Relaxed surfaces of TiO2 (I41/amd)

Miller indices refer to the conventional cell with roughly a = 3.8 Å, c = 9.6 Å. A slab's termination, or an adsorbate's site, needn't be the most stable one. Unless it was free, the lattice is the bulk crystal's, which may come from another functional.

A (100) slab with NH3 added as an adsorbate (H3NO32Ti16), relaxed in r2SCAN+U with the first 12 atoms held:
52
Lattice="7.5678 0 0 0 9.6108 0 0 0 20.3758" pbc="T T F"
O 1.885 0.391 5.984
O 5.669 0.392 5.982
O 3.778 2.018 5.979
O 7.562 2.018 5.978
O 1.884 4.217 6.057
O 5.668 4.217 6.057
O 3.778 7.805 6.061
O 7.562 7.804 6.061
Ti 1.888 2.413 6.306
Ti 5.671 2.412 6.306
Ti 3.777 9.608 6.311
Ti 7.561 9.608 6.31
Ti 5.666 4.801 7.796
O 5.669 6.773 7.828
Ti 3.778 7.192 7.782
Ti 7.565 7.192 7.782
Ti 1.883 4.783 7.871
O 3.773 5.205 7.889
O 7.565 5.206 7.889
O 1.886 6.768 7.875
O 1.884 2.713 8.066
O 5.671 2.751 8.071
O 3.781 9.271 8.066
O 7.557 9.271 8.066
O 5.668 4.463 9.832
O 3.81 7.562 9.777
O 7.533 7.562 9.776
O 1.885 4.347 9.921
O 1.887 0.401 9.992
O 5.671 0.438 10.035
O 0.006 1.999 10.027
O 3.768 1.999 10.03
Ti 1.888 2.498 10
Ti 0.015 0.02 10.07
Ti 3.757 0.019 10.071
Ti 5.671 2.401 10.099
Ti 3.784 7.206 11.524
Ti 7.559 7.206 11.522
Ti 5.673 4.799 11.592
O 5.673 2.988 11.84
O 1.89 6.813 11.787
O 5.675 6.832 11.841
O 0.025 9 11.809
O 3.75 9.001 11.809
O 1.885 2.851 11.93
O 3.805 5.197 11.995
O 7.538 5.194 11.988
Ti 1.888 4.859 12.083
H 1.937 2.234 12.661
N 1.885 4.77 13.984
H 1.057 4.626 14.544
H 2.719 4.636 14.54
